Relaxed structures from a DFT study of the aqueous cleavage of the Si-O bond of Si(OH)2-O in the ring Si(OH)2O(SiH2O)2 (a cluster model of strained SiO2) by H3PO4; 3 further explicit waters

They can include metastable forms and fragments. Learned potentials proposed many of the starting structures.

The reactants' complex (15 H, 12 O, 1 P and 3 Si atoms, singlet), relaxed in B3LYP-D4 in a continuum of water:
31
pbc="F F F"
O 0.784 -0.732 -1.231
Si 1.462 0.644 -0.683
O 1.051 1.94 -1.558
O 1.04 0.866 0.904
Si 1.865 0.646 2.324
O 3.441 0.387 1.911
Si 4.236 0.29 0.467
O 3.081 0.458 -0.704
O -2.841 -0.43 0.828
P -2.693 -1.303 -0.446
O -4.199 -1.543 -0.873
O -2.192 -2.72 -0.017
O -1.862 -0.683 -1.526
O -1.712 1.827 0.91
O 0.327 -2.856 0.503
O -1.624 2.018 -1.849
H -0.198 -0.727 -1.41
H 0.086 2.067 -1.764
H 1.752 1.869 3.139
H 1.338 -0.54 3.023
H 4.875 -1.033 0.344
H 5.208 1.392 0.357
H -2.377 0.505 0.849
H -4.326 -2.125 -1.643
H -1.196 -2.791 0.218
H -0.766 1.618 1.047
H -1.761 2.137 -0.023
H 0.517 -2.573 1.412
H 0.664 -2.129 -0.07
H -2.117 2.459 -2.557
H -1.861 1.06 -1.885

The products' complex (15 H, 12 O, 1 P and 3 Si atoms, singlet), relaxed in B3LYP-D4 in a continuum of water:
31
pbc="F F F"
O -2.291 -0.247 -1.49
Si -1.057 -0.983 -0.726
O -1.398 -2.544 -0.451
O 0.331 -0.795 -1.529
Si 1.934 -1.069 -1.758
O 2.496 -2.066 -0.591
Si 2.251 -3.329 0.431
O 0.774 -3.196 1.153
O 0.481 -0.993 2.628
P 0.029 0.202 1.871
O 1.235 0.93 1.2
O -0.968 -0.157 0.696
O -0.77 1.184 2.773
O -1.953 2.514 -1.047
O -2.044 3.065 1.631
O 0.747 2.663 -0.609
H -2.565 -0.527 -2.377
H -0.737 -3.016 0.108
H 2.101 -1.707 -3.078
H 2.652 0.215 -1.669
H 2.224 -4.592 -0.331
H 3.336 -3.291 1.433
H 0.659 -2.446 1.803
H 1.027 1.638 0.478
H -2.387 3.109 -1.678
H -2.219 1.604 -1.298
H -2.059 2.898 0.656
H -1.593 3.917 1.74
H -1.264 1.963 2.302
H -0.21 2.622 -0.859
H 1.237 2.433 -1.414

An intermediate (15 H, 12 O, 1 P and 3 Si atoms, singlet), relaxed in B3LYP-D4 in a continuum of water:
31
pbc="F F F"
O -1.339 -1.011 0.862
Si -0.624 -0.298 -0.478
O 0.974 -0.662 -0.93
O -1.265 -1.504 -1.556
Si -2.219 -1.601 -2.861
O -2.674 -0.059 -3.272
Si -2.283 1.356 -2.518
O -1.342 1.007 -1.228
O 0.111 0.856 0.737
P 1.134 1.989 0.69
O 0.421 3.374 0.387
O 2.074 1.725 -0.561
O 1.893 2.158 1.964
O -0.406 -0.799 3.391
O 2.701 -1.56 1.054
O 2.042 -0.166 3.103
H -1.868 -1.79 0.638
H 1.03 -1.275 -1.679
H -3.441 -2.385 -2.571
H -1.494 -2.194 -4.007
H -1.537 2.217 -3.458
H -3.522 2.02 -2.061
H -0.773 -0.901 2.473
H -0.131 3.376 -0.416
H 1.916 0.81 -0.917
H -0.535 -1.657 3.824
H 1.054 -0.438 3.264
H 3.61 -1.392 0.759
H 2.122 -1.248 0.318
H 2.356 -0.739 2.307
H 2.017 0.788 2.743

An intermediate (15 H, 12 O, 1 P and 3 Si atoms, singlet), relaxed in B3LYP-D4 in a continuum of water:
31
pbc="F F F"
O -2.043 -0.264 -1.131
Si -0.631 -1.324 -0.33
O -1.708 -2.563 -0.509
O 0.335 -0.864 -1.586
Si 1.868 -1.068 -2.131
O 2.588 -2.198 -1.168
Si 1.973 -2.975 0.154
O 0.556 -2.251 0.539
O 0.511 -0.912 2.944
P 0.138 0.331 2.042
O 1.478 0.738 1.348
O -0.814 -0.2 0.913
O -0.515 1.39 2.843
O -1.474 2.273 -0.993
O -2.241 3.02 1.459
O 1.215 2.459 -0.516
H -2.291 -0.522 -2.034
H -1.385 -3.413 -0.178
H 1.822 -1.568 -3.519
H 2.612 0.201 -2.039
H 1.764 -4.398 -0.188
H 2.911 -2.832 1.286
H 0.637 -1.708 2.378
H 1.395 1.458 0.611
H -1.854 2.851 -1.672
H -1.853 0.732 -1.142
H -1.835 2.592 -0.116
H -1.658 2.446 2.013
H -3.146 2.758 1.686
H 1.392 3.363 -0.214
H 0.252 2.444 -0.751

A reactant or product on its own (9 H, 9 O, 1 P and 3 Si atoms, singlet), relaxed in B3LYP-D4 in a continuum of water:
22
pbc="F F F"
O -2.154 0.199 -0.296
P -1.581 1.196 -1.389
O -0.897 0.324 -2.501
O -2.541 2.147 -1.968
O -0.442 1.897 -0.567
Si 0.784 1.639 0.507
O 2.025 0.883 -0.244
O 1.136 3.13 1.027
O 0.295 0.647 1.671
Si -0.208 -0.797 2.273
O 0.058 -1.979 1.179
Si 0.372 -2.58 -0.307
O 0.794 -1.353 -1.343
H -0.265 -0.377 -2.158
H -2.883 -0.374 -0.594
H 2.576 1.369 -0.878
H 1.854 3.266 1.664
H 0.597 -1.083 3.475
H -1.647 -0.713 2.58
H -0.841 -3.18 -0.89
H 1.481 -3.546 -0.179
H 1.487 -0.714 -1.061
